Relaxed surfaces of La2Bi4O8Te (P4/mmm)

Miller indices refer to the conventional cell with roughly a = 5.7 Å, c = 9.4 Å. A slab's termination, or an adsorbate's site, needn't be the most stable one. Unless it was free, the lattice is the bulk crystal's, which may come from another functional.

A (001) slab (16 Bi, 8 La, 32 O and 4 Te atoms), relaxed in r2SCAN+rVV10:
60
Lattice="5.6128 0 0 0 11.2257 0 0 0 34.985" pbc="T T F"
Te 0 0 8.063
Bi 2.806 0 10.021
Bi 0 2.587 10.042
Bi 0 8.638 10.042
Bi 2.806 5.613 10.141
O 1.426 4.222 11.109
O 4.187 4.222 11.109
O 1.426 7.003 11.109
O 4.187 7.003 11.109
O 1.413 1.421 11.169
O 4.2 1.421 11.169
O 1.413 9.805 11.169
O 4.2 9.805 11.169
La 2.806 2.841 12.646
La 0 5.613 12.577
La 2.806 8.385 12.646
La 0 0 12.734
O 1.418 1.421 14.17
O 4.195 1.421 14.17
O 1.41 4.205 14.155
O 4.202 4.205 14.155
O 1.41 7.02 14.155
O 4.202 7.02 14.155
O 1.418 9.805 14.17
O 4.195 9.805 14.17
Bi 2.806 0 15.231
Bi 0 2.841 15.223
Bi 2.806 5.613 15.215
Bi 0 8.385 15.223
Te 0 0 17.497
Te 0 5.613 17.488
Bi 2.806 0 19.77
Bi 0 2.772 19.762
Bi 2.806 5.613 19.754
Bi 0 8.453 19.762
O 1.41 1.407 20.83
O 4.202 1.407 20.83
O 1.418 4.192 20.815
O 4.195 4.192 20.815
O 1.418 7.033 20.815
O 4.195 7.033 20.815
O 1.41 9.818 20.83
O 4.202 9.818 20.83
La 2.806 2.772 22.339
La 0 5.613 22.251
La 2.806 8.454 22.339
La 0 0 22.408
O 1.413 4.192 23.816
O 4.2 4.192 23.816
O 1.413 7.034 23.816
O 4.2 7.034 23.816
O 1.426 1.391 23.876
O 4.187 1.391 23.876
O 1.426 9.835 23.876
O 4.187 9.835 23.876
Bi 2.806 0 24.844
Bi 0 3.026 24.943
Bi 0 8.2 24.943
Bi 2.806 5.613 24.964
Te 0 5.613 26.922

A (001) slab (8 Bi, 4 La, 16 O and 2 Te atoms), relaxed in r2SCAN+rVV10 with the first 11 atoms held:
30
Lattice="5.6128 0 0 0 5.6128 0 0 0 32.7198" pbc="T T F"
La 0 0 12.656
La 2.806 2.806 12.656
O 1.413 1.413 14.167
O 4.2 1.413 14.167
O 1.413 4.2 14.167
O 4.2 4.2 14.167
Bi 2.806 0 15.227
Bi 0 2.806 15.227
Te 0 0 17.492
Bi 2.806 0 19.758
Bi 0 2.806 19.758
Te 0 0 8.109
Bi 2.806 0 10.081
Bi 0 2.806 10.081
O 1.419 1.419 11.179
O 4.194 1.419 11.179
O 1.419 4.194 11.179
O 4.194 4.194 11.179
O 1.419 1.419 20.853
O 4.194 1.419 20.853
O 1.419 4.194 20.853
O 4.194 4.194 20.853
La 0 0 22.273
La 2.806 2.806 22.314
O 1.399 1.399 23.884
O 4.214 1.399 23.884
O 1.399 4.214 23.884
O 4.214 4.214 23.884
Bi 2.806 0 24.854
Bi 0 2.806 24.854
